Relaxed structures: amorphous Si65La30B5 oxide

A learned potential made each cell by melting and quenching, and DFT then relaxed it at 0 K.

A cell of the glass, with its volume free (B2La10O64Si23), relaxed in r2SCAN+rVV10:
99
Lattice="11.2031 0 0 0 11.2031 0 0 0 11.2031" pbc="T T T"
O 7.019 1.252 0.635
O 4.65 3.379 0.583
O 5.927 7.036 0.6
O 3.778 8.849 0.559
O 9.864 8.924 0.802
O 1.342 7.764 0.935
Si 7.41 6.826 1.125
O 1.088 0.086 1.22
La 6.078 9.918 1.28
O 1.138 2.787 1.48
Si 2.811 8.003 1.591
O 3.368 1.38 1.749
Si 1.73 1.39 1.97
Si 4.311 2.714 2.017
O 3.245 6.511 1.965
B 9.451 8.49 2.037
O 8.034 8.109 2.09
La 1.221 4.918 2.155
O 7.447 5.634 2.199
Si 7.153 1.575 2.276
O 8.367 2.567 2.646
O 5.737 2.263 2.704
La 5.098 5.656 2.838
O 7.348 0.119 2.93
O 3.6 3.836 2.924
O 5.278 8.404 2.934
O 10.119 4.655 2.969
O 2.693 8.856 3.014
O 10.149 8.295 3.156
O 1.411 1.13 3.536
Si 9.345 3.428 3.611
Si 4.14 8.969 3.916
O 10.313 2.24 4.319
O 1.155 3.721 4.297
La 8.361 6.746 4.262
O 1.895 6.104 4.511
O 4.338 10.409 4.529
Si 0.733 2.163 4.551
O 8.374 4.032 4.841
La 0.841 8.344 4.763
O 6.047 6.299 4.961
La 8.675 0 5.243
O 3.925 7.89 5.151
Si 1.805 4.784 5.392
O 7.965 8.786 5.424
O 10.926 10.535 5.354
O 10.258 6.544 5.56
O 1.418 1.896 5.99
O 3.066 3.953 6.026
Si 5.107 7.091 6.032
B 6.918 9.232 6.189
O 1.909 9.819 6.236
Si 8.267 3.444 6.398
O 8.558 1.906 6.464
O 6.722 10.545 6.459
O 0.77 4.91 6.657
O 5.946 8.358 6.687
Si 2.73 2.556 6.786
Si 10.504 5.559 6.786
La 4.148 10.384 6.822
Si 0.406 10.396 6.862
O 6.849 3.797 7.101
O 3.888 1.534 7.181
O 9.411 4.395 7.166
O 4.464 6.343 7.256
O 0.02 8.762 7.278
O 10.014 10.901 7.61
O 1.207 0.244 7.936
O 10.397 6.409 8.183
O 1.981 2.86 8.256
Si 6.335 3.912 8.646
Si 10.783 7.958 8.574
Si 0.996 1.658 8.704
O 10.614 1.978 8.817
O 4.751 4.091 8.846
Si 9.848 0.486 8.998
O 4.084 8.902 9.06
O 9.481 8.566 9.304
O 7.145 5.102 9.371
O 6.546 2.451 9.469
La 4.726 6.532 9.511
O 8.365 0.66 9.568
O 0.767 7.809 9.613
La 4.039 2.182 9.989
La 9.428 4.836 10.001
O 1.59 1.357 10.212
O 10.718 10.969 10.214
Si 3.611 9.733 10.339
O 2.016 10.027 10.291
O 2.681 6.186 10.422
Si 7.71 1.846 10.465
O 4.512 11.053 10.599
Si 1.252 6.798 10.769
Si 8.827 8.559 10.767
O 7.473 9.365 10.839
Si 0.996 11.127 10.831
O 8.774 2.948 10.87
O 0.163 5.65 11.142
O 8.522 6.91 11.101

A cell of the glass, with its volume free (BLa11O64Si23), relaxed in r2SCAN+rVV10:
99
Lattice="11.2313 0 0 0 11.2313 0 0 0 11.2313" pbc="T T T"
O 2.329 9.207 0.037
O 5.986 5.739 0.174
O 7.602 8.218 0.202
Si 5.04 2.487 0.743
O 10.863 3.682 0.777
O 1.73 5.422 0.941
O 8.316 4.606 1.062
O 3.549 3.01 1.211
La 8.688 9.95 1.224
O 5.274 1.004 1.374
La 0.486 1.241 1.405
Si 6.711 4.948 1.371
O 2.802 0.072 1.455
O 6.117 3.446 1.492
O 10.593 8.238 1.669
O 4.85 9.582 1.673
Si 9.712 4.343 1.809
O 3.675 7.055 1.966
Si 4.337 11.068 1.982
Si 2.443 6.091 2.284
O 10.296 5.697 2.375
Si 3.008 3.198 2.749
O 1.57 2.507 2.815
O 6.605 5.722 2.794
Si 10.853 7.154 2.831
O 9.648 3.187 2.972
O 1.234 6.915 3.02
O 7.318 9.872 3.042
O 10.299 0.072 3.052
O 2.962 4.796 3.148
O 4.263 0.012 3.613
O 4.207 2.611 3.711
La 5.109 8.318 3.783
O 6.578 1.092 4.091
B 10.167 3.084 4.243
O 10.065 7.543 4.191
Si 7.169 10.785 4.334
Si 4.943 1.29 4.374
Si 6.711 5.383 4.41
Si 10.052 0.314 4.623
O 6.455 3.849 4.82
O 8.233 5.788 4.79
O 10.802 4.115 4.861
O 9.962 1.936 4.967
O 5.513 6.256 5.067
O 3.575 8.821 5.243
O 8.571 11.067 5.16
O 6.139 10.035 5.296
O 2.144 3.369 5.421
Si 9.043 7.052 5.379
O 11.146 10.934 5.66
Si 0.901 4.237 5.783
O 1.27 5.844 5.758
O 4.854 1.554 5.946
La 4.232 4.159 5.882
O 8.124 8.172 5.986
O 0.603 8.415 5.982
La 7.35 2.434 6.464
O 10.081 6.488 6.588
Si 0.415 6.949 6.569
Si 0.582 9.88 6.682
Si 3.43 9.172 6.788
O 2.123 10.165 7.068
O 0.549 3.96 7.418
O 8.045 4.334 7.364
La 6.877 9.51 7.41
O 3.273 7.669 7.504
O 5.478 3.399 7.642
O 4.606 9.938 7.563
O 2.837 5.074 8.11
O 11.002 9.68 8.08
O 2.639 2.439 8.153
O 0.882 6.863 8.155
O 6.846 0.695 8.402
La 4.407 1.061 8.464
Si 1.866 3.747 8.455
Si 2.512 6.656 8.477
La 9.725 4.768 8.622
O 9.298 0.283 8.681
O 8.696 8.88 9.07
O 6.24 7.96 9.206
Si 9.854 10.08 9.159
O 8.295 2.679 9.425
La 6.442 4.386 9.379
Si 8.045 1.073 9.503
O 8.255 6.27 9.554
Si 7.704 7.742 9.902
O 1.253 3.863 9.964
O 2.753 6.915 10.016
O 3.987 10.879 10.287
O 5.198 2.57 10.381
O 10.916 5.835 10.568
O 1.363 0.5 10.686
O 10.412 9.95 10.656
La 0.519 8.014 10.825
O 8.009 0.387 10.951
La 4.605 8.044 11.125
Si 2.604 10.796 11.077
Si 0.65 4.735 11.2

A cell of the glass, with its volume free (B2La10O62Si22), relaxed in r2SCAN+rVV10:
96
Lattice="11.1625 0 0 0 11.1625 0 0 0 11.1625" pbc="T T T"
Si 2.589 3.646 0.292
O 6.489 7.123 0.401
La 1.054 10.83 0.526
O 7.065 4.17 0.79
O 1.482 4.701 0.874
O 10.643 2.606 1.352
O 2.268 9.278 1.431
O 3.595 3.305 1.462
Si 9.728 6.672 1.503
O 9.101 8.158 1.598
Si 5.34 9.755 1.589
O 0.162 6.793 1.715
O 9.619 0.143 1.807
O 6.911 9.614 1.835
O 6.222 1.809 1.901
Si 1.419 5.833 2.001
O 2.798 6.694 2.032
Si 6.986 3.222 2.111
O 4.661 8.39 2.178
Si 9.743 1.641 2.341
O 4.659 11.009 2.344
Si 3.031 8.263 2.379
O 8.963 5.657 2.489
O 8.475 2.646 2.661
La 6.686 6.389 2.654
Si 5.631 0.916 3.13
O 6.237 4.181 3.181
O 1.293 5.137 3.448
La 8.626 9.774 3.616
O 10.573 1.573 3.774
La 3.535 3.676 3.783
O 2.653 8.531 3.931
O 6.769 0.134 4.012
O 4.842 1.793 4.227
La 10.289 4.239 4.16
O 1.385 10.832 4.192
O 1.778 2.351 4.447
O 7.637 7.687 4.369
O 10.203 7.094 4.63
Si 0.79 1.131 4.666
Si 2.433 9.788 5.005
O 3.646 5.709 5.235
Si 8.736 6.829 5.24
O 8.288 5.243 5.271
O 3.766 10.528 5.478
La 1.224 6.576 5.578
O 9.312 10.568 5.647
O 11.159 4.735 5.961
La 5.67 0.363 6.148
O 0.263 0.909 6.194
O 1.749 8.986 6.221
Si 4.344 5.943 6.669
Si 10.203 0.014 6.814
O 8.662 7.264 6.829
O 5.531 4.915 6.938
O 4.912 7.48 6.884
O 6.507 9.67 7.177
La 7.56 4.364 7.367
O 0.16 7.252 7.567
O 6.575 2.124 7.661
O 9.36 1.097 7.78
O 3.123 5.821 7.788
Si 5.631 8.551 7.856
O 10.788 10.084 7.904
Si 9.804 7.158 7.985
O 9.425 5.666 8.61
La 1.815 8.73 8.566
O 4.387 9.321 8.68
O 6.468 7.776 9.072
O 9.514 8.3 9.109
O 5.121 0.636 9.245
Si 6.312 1.76 9.217
B 10.278 9.584 9.191
Si 9.163 0.88 9.369
Si 3.007 5.814 9.45
O 6.71 5.254 9.731
O 9.27 10.478 9.737
O 1.837 6.802 9.828
Si 4.342 10.499 9.843
O 7.658 1.105 9.887
O 8.406 3.746 9.995
O 3.052 4.288 10.033
O 4.375 6.519 10.018
O 6.026 3.041 10.118
Si 9.53 4.94 10.06
Si 5.952 6.606 10.142
O 0.203 9.482 10.128
O 2.79 10.711 10.103
O 10.427 1.504 10.192
O 10.903 4.105 10.202
B 7.005 4.013 10.513
La 7.901 8.98 10.949
O 1.583 2.349 11.044
Si 11.155 2.728 10.973
O 9.414 6.122 11.139
O 5.214 9.913 11.11

A cell of the glass, with its volume free (B2La10O62Si22), relaxed in r2SCAN+rVV10:
96
Lattice="11.0389 0 0 0 11.0389 0 0 0 11.0389" pbc="T T T"
O 3.131 5.572 0.438
O 1.855 0.654 0.66
O 5.102 2.931 1.01
Si 1.594 5.733 1.061
Si 4.822 9.991 1.202
La 8.697 5.916 1.336
O 9.688 1.723 1.407
O 7.074 1.217 1.482
O 3.661 8.963 1.61
O 6.314 9.437 1.582
O 1.653 7.222 1.704
O 4.607 0.417 1.886
La 0.828 2.315 1.923
Si 5.585 1.704 2.032
O 1.332 4.521 2.046
O 6.346 6.92 2.219
Si 8.548 1.099 2.298
Si 2.657 8.113 2.573
O 8.803 10.593 2.65
O 7.45 4.298 2.715
La 5.12 4.976 2.755
O 10.163 6.344 2.91
Si 6.46 8.391 2.863
O 5.452 2.378 3.457
O 3.547 7.092 3.516
O 1.832 9.175 3.464
O 8.306 1.875 3.704
O 7.862 8.438 3.651
O 9.833 3.937 3.8
Si 8.245 3.505 3.875
O 5.404 9.118 3.895
Si 8.838 9.694 4.034
O 3.348 4.168 4.053
O 10.281 8.963 4.066
Si 10.394 5.447 4.204
O 1.464 1.707 4.253
Si 0.709 9.128 4.65
O 0.897 5.322 4.728
O 5.52 6.101 4.847
B 4.662 9.474 4.997
La 3.779 1.956 5.115
Si 4.155 6.909 5.085
Si 2.349 4.773 5.162
O 7.609 3.621 5.343
O 8.451 10.545 5.321
O 4.27 10.688 5.388
O 9.641 5.958 5.55
O 0.738 10.541 5.461
Si 0.832 1.144 5.645
O 4.146 8.403 5.749
O 1.191 8.117 5.79
O 3.043 6.066 5.896
O 10.508 1.752 6.197
O 2.193 3.668 6.304
La 8.309 1.53 6.469
La 7.469 5.677 6.561
O 2.028 1.104 6.793
La 2.412 9.765 7.239
O 4.711 2.288 7.286
La 0.282 6.438 7.26
O 5.774 6.874 7.514
O 6.59 0.352 7.967
O 8.025 3.891 8.053
O 8.945 7.027 8.058
Si 5.231 1.157 8.277
La 2.228 2.997 8.439
O 0.551 8.48 8.4
O 0.16 4.424 8.479
O 4.446 8.983 8.609
O 3.946 0.229 8.7
O 2.587 5.569 8.804
Si 5.488 7.741 8.796
O 9.255 9.47 9.234
O 0.649 10.971 9.196
Si 8.477 7.93 9.285
O 6.91 8.469 9.283
Si 10.893 9.501 9.405
O 8.528 1.807 9.531
Si 8.303 3.41 9.549
B 4.06 10.046 9.56
O 5.63 1.796 9.778
O 4.428 4.121 9.792
Si 3.695 5.629 9.93
O 4.862 6.769 9.97
O 2.749 9.74 10.03
Si 0.028 4.364 10.083
La 7.477 10.98 10.18
O 9.462 4.203 10.439
Si 5.553 3.228 10.506
O 7.02 3.894 10.529
O 0.981 3.155 10.554
O 5.027 10.22 10.634
O 8.773 7.395 10.744
Si 1.501 10.585 10.658
O 0.42 5.732 10.932
O 0.331 9.441 10.983

A cell of the glass, with its volume free (BLa11O64Si23), relaxed in r2SCAN+rVV10:
99
Lattice="11.1698 0 0 0 11.1698 0 0 0 11.1698" pbc="T T T"
Si 4.756 11.052 0.293
O 10.489 6.951 0.354
La 8.321 6.094 0.477
Si 10.565 8.57 0.461
O 9.123 9.32 0.514
Si 2.265 4.25 0.606
Si 3.887 6.714 0.629
O 4.405 9.536 0.747
O 3.61 5.13 0.943
O 7.172 2.353 0.953
O 2.34 2.824 1.324
O 1.022 4.999 1.336
O 0.069 0.318 1.49
La 11.094 2.736 1.503
O 5.282 7.054 1.453
O 2.749 7.623 1.465
O 4.723 0.725 1.734
La 5.194 3.211 1.792
O 0.189 8.883 1.885
O 6.794 5.145 2.049
Si 3.448 9.022 1.953
O 2.387 10.208 2.208
Si 0.793 10.365 2.316
O 6.604 10.289 2.389
La 8.752 10.998 2.396
O 9.117 7.136 2.633
Si 5.942 6.301 2.786
La 0.202 6.409 2.886
Si 5.635 0.192 3.027
O 9.649 1.927 3.14
O 10.001 4.44 3.063
O 6.519 1.549 3.367
O 4.132 8.677 3.388
O 4.726 5.611 3.622
O 6.817 7.209 3.822
Si 8.381 7.737 3.921
O 0.342 10.552 3.867
Si 9.421 3.28 4.032
O 8.39 9.328 4.116
O 4.46 3.127 4.392
O 4.94 11.046 4.437
O 7.833 3.385 4.471
Si 7.137 1.965 4.847
O 2.438 7.283 4.836
Si 3.444 8.558 4.848
Si 4.596 4.629 4.938
O 0.695 5.457 4.991
O 8.235 0.775 5.171
O 2.538 9.88 5.152
O 9.268 7.26 5.291
Si 0.948 10.173 5.339
O 10.187 3.152 5.465
O 0.202 8.789 5.748
O 3.248 4.967 5.768
Si 1.999 5.995 5.78
O 5.842 4.965 5.916
O 4.53 8.363 6.037
La 6.84 10.105 5.979
La 3.959 1.333 6.128
O 6.146 1.81 6.094
O 0.776 0.268 6.292
Si 9.949 8.325 6.403
La 9.975 1.242 6.826
O 9.119 9.668 6.795
La 10.381 5.095 6.897
Si 6.806 5.486 7.097
O 7.078 7.182 7.095
O 8.173 4.698 7.216
O 4.677 10.595 7.178
O 1.524 6.19 7.301
Si 4.21 9.1 7.534
O 10.188 7.528 7.794
O 0.243 3.244 8.035
O 2.72 8.889 8.007
O 7.314 11.007 8.218
O 5.96 5.668 8.543
O 5.34 8.478 8.537
O 5.12 1.547 8.632
Si 6.391 7.258 8.64
O 2.645 2.224 8.754
O 10.141 0.433 9.079
Si 6.523 0.868 9.173
Si 1.245 2.948 9.241
La 8.989 9.425 9.241
La 1.593 7.445 9.259
O 7.542 2.109 9.49
Si 3.941 1.901 9.735
O 7.474 7.538 9.802
B 10.399 1.209 10.126
O 1.744 4.209 10.18
O 0.395 1.965 10.279
O 3.653 6.992 10.27
O 0.107 9.055 10.26
O 3.59 0.493 10.515
O 6.131 0.045 10.579
O 4.462 2.995 10.744
Si 8.182 2.567 10.927
O 8.972 3.98 10.945
O 9.433 1.432 11.138

A cell of the glass, with its volume free (B2La10O62Si22), relaxed in r2SCAN+rVV10:
96
Lattice="10.9328 0 0 0 10.9328 0 0 0 10.9328" pbc="T T T"
Si 7.217 7.524 0.336
O 0.126 3.402 0.392
O 4.96 2.065 0.511
O 3.352 8.763 0.471
O 6.643 4.087 0.699
O 1.516 10.718 0.791
B 10.812 6.867 0.867
O 9.234 1.704 1.014
O 6.3 10.761 1.112
O 6.127 6.626 1.166
La 9.455 10.222 1.247
O 10.856 8.147 1.273
O 7.982 8.379 1.47
Si 2.75 9.834 1.46
Si 5.183 0.883 1.622
La 2.139 3.751 1.55
O 10.397 5.875 1.711
O 3.853 0.031 1.899
Si 6.129 5.166 1.882
La 9.28 3.808 2.208
O 4.567 4.853 2.265
O 2.238 5.904 2.84
O 5.702 1.635 2.948
O 2.195 9.203 2.854
O 3.059 2.408 3.032
O 7.223 5.072 3.052
O 8.125 10.605 3.228
O 0.458 3.18 3.419
Si 3.758 5.851 3.4
La 6.651 8.435 3.492
La 0.124 7.149 3.705
O 4.706 7.091 3.653
O 8.376 2.399 3.854
B 2.92 1.479 3.966
O 1.841 0.626 4.055
Si 1.753 9.958 4.227
Si 8.144 0.848 4.324
O 9.983 4.965 4.434
Si 5.47 1.724 4.544
O 0.314 9.387 4.616
O 3.625 4.895 4.758
O 8.493 7.708 4.833
O 5.299 9.699 4.778
O 3.946 1.298 4.943
Si 0.081 3.754 4.87
O 5.61 3.264 5.144
O 6.731 0.981 5.218
O 9.293 0.436 5.393
La 7.916 4.354 5.407
O 2.704 9.468 5.466
O 1.255 4.311 5.853
Si 4.648 4.386 5.863
O 1.097 6.981 5.887
O 10.106 2.87 5.967
Si 4.276 9.483 5.957
O 5.754 5.608 6.087
Si 8.553 7.582 6.448
Si 9.889 1.332 6.588
Si 1.539 5.678 6.679
O 4.467 7.985 6.692
O 8.917 6.023 6.778
Si 5.617 6.915 7.067
O 7 7.716 7.071
O 0.276 0.693 7.175
La 0.666 9.341 7.157
O 3.047 5.703 7.289
O 9.538 8.494 7.31
O 4.258 10.429 7.26
O 4.322 3.768 7.368
O 8.611 1.44 7.65
O 7.718 3.928 7.788
O 0.699 5.598 8.146
La 4.006 1.383 8.513
O 5.142 6.278 8.519
Si 8.004 2.578 8.592
Si 3.98 5.047 8.603
O 1.826 7.887 8.821
La 9.305 5.452 8.928
O 2.272 10.635 9.127
La 4.01 8.775 9.273
Si 1.484 6.432 9.368
O 6.688 2.304 9.536
O 9.222 3.003 9.625
O 5.385 10.795 9.615
O 4.682 3.988 9.753
O 2.806 5.531 9.759
O 10.929 0.937 10.081
Si 1.596 0.609 10.291
O 2.471 1.963 10.316
O 8.174 10.461 10.269
O 8.142 6.618 10.354
O 6.296 8.597 10.413
O 0.329 6.417 10.508
Si 6.622 10.245 10.501
Si 5.783 3.174 10.602
Si 10.16 2.209 10.733
